Relaxed structures from a DFT study of the aqueous cleavage of the Si-N bond of SiH3-NHSiH3 (a cluster model of hydrogen-rich nitride or polysilazane) by water; 3 further explicit waters

They can include metastable forms and fragments. Learned potentials proposed many of the starting structures.

The reactants' complex (15 H, 1 N, 4 O and 2 Si atoms, singlet), relaxed in B3LYP-D4 in a continuum of water:
22
pbc="F F F"
Si -0.009 -2.854 -0.075
N 1.147 -1.551 -0.145
Si 1.318 -0.394 -1.44
O 0.72 2.757 1.127
O 0.038 0.207 1.999
O -2.377 0.452 0.694
O -1.379 2.629 -0.658
H 0.38 -4.029 -0.9
H -0.151 -3.299 1.332
H -1.299 -2.327 -0.581
H 2.031 -1.763 0.329
H -0.045 -0.027 -1.889
H 2.072 -0.934 -2.603
H 2.036 0.799 -0.935
H 0.02 2.78 0.429
H 0.486 -0.387 1.36
H 0.354 1.11 1.756
H -1.075 2.341 -1.532
H 1.557 2.71 0.639
H -1.548 0.286 1.211
H -2.482 -0.334 0.136
H -1.795 1.826 -0.256

The products' complex (15 H, 1 N, 4 O and 2 Si atoms, singlet), relaxed in B3LYP-D4 in a continuum of water:
22
pbc="F F F"
Si -2.541 0.385 0.455
N -1.408 1.618 -0.069
Si 2.368 1.729 0.395
O 1.111 0.7 0.071
O 0.641 -1.725 1.333
O 0.815 -0.866 -2.303
O -0.35 -3.022 -0.883
H -2.357 -0.791 -0.425
H -3.961 0.818 0.389
H -2.207 0.045 1.857
H 0.159 1.073 0.03
H 2.536 2.723 -0.696
H 3.586 0.893 0.501
H 2.142 2.455 1.671
H -0.027 -2.621 -0.039
H -1.423 2.474 0.492
H -1.507 1.898 -1.049
H 0.882 -0.858 0.931
H 1.479 -2.101 1.644
H 0.986 -0.29 -1.53
H -1.309 -2.881 -0.868
H 0.386 -1.655 -1.906

An intermediate (15 H, 1 N, 4 O and 2 Si atoms, singlet), relaxed in B3LYP-D4 in a continuum of water:
22
pbc="F F F"
Si -2.884 1.518 -0.584
N -1.263 1.629 0.05
Si 0.452 0.377 -1.263
O 2.504 -2.463 -0.269
O -0.719 -0.098 2.485
O 1.771 -1.247 2.094
O 1.613 -0.603 -2.068
H -3.926 2.105 0.302
H -3.192 0.082 -0.78
H -2.918 2.23 -1.884
H -0.892 2.579 0.123
H -0.397 -0.711 -0.749
H -0.126 1.203 -2.347
H 1.266 1.129 -0.284
H -1.113 1.154 0.952
H 2.021 -3.288 -0.431
H 0.15 -0.531 2.302
H -1.371 -0.809 2.391
H 2.452 -0.571 2.227
H 2.018 -1.69 1.244
H 2.216 -1.85 -0.99
H 2.338 -0.145 -2.52

An intermediate (15 H, 1 N, 4 O and 2 Si atoms, singlet), relaxed in B3LYP-D4 in a continuum of water:
22
pbc="F F F"
Si 2.161 3.195 0.082
N 1.758 2.101 -1.277
Si 0.284 0.641 -0.883
O -1.042 -0.616 -0.604
O -1.701 -3.211 1.736
O -2.215 -0.754 1.65
O -0.48 -3.104 -0.47
H 0.88 3.713 0.606
H 2.863 2.373 1.089
H 3.021 4.303 -0.39
H 1.431 2.629 -2.096
H -0.68 1.752 -0.769
H 1.077 0.267 0.308
H 0.63 0.055 -2.192
H -0.784 -1.613 -0.669
H -1.568 -0.567 0.287
H -1.104 -3.426 2.467
H -0.97 -3.224 0.456
H -2.029 -1.794 1.755
H -3.178 -0.652 1.617
H 2.594 1.599 -1.601
H -0.952 -3.666 -1.102

An intermediate (15 H, 1 N, 4 O and 2 Si atoms, singlet), relaxed in B3LYP-D4 in a continuum of water:
22
pbc="F F F"
Si -2.646 -0.711 -2.157
N -1.063 0.082 -1.887
Si -0.58 0.192 0.074
O 0.838 1.228 -0.238
O -0.206 0.289 2.059
O 3.288 0.645 0.577
O 2.208 -0.513 2.762
H -2.504 -2.131 -1.783
H -2.994 -0.603 -3.595
H -3.651 0.003 -1.345
H -0.308 -0.415 -2.373
H -1.777 -0.729 0.409
H 0.36 -0.996 -0.053
H -1.455 1.433 0.215
H 0.628 2.172 -0.169
H 2.379 0.867 0.212
H 0.697 -0.055 2.35
H -0.865 -0.194 2.584
H -1.045 1.035 -2.267
H 3.688 0.051 -0.075
H 2.295 -1.478 2.723
H 2.716 -0.171 1.977
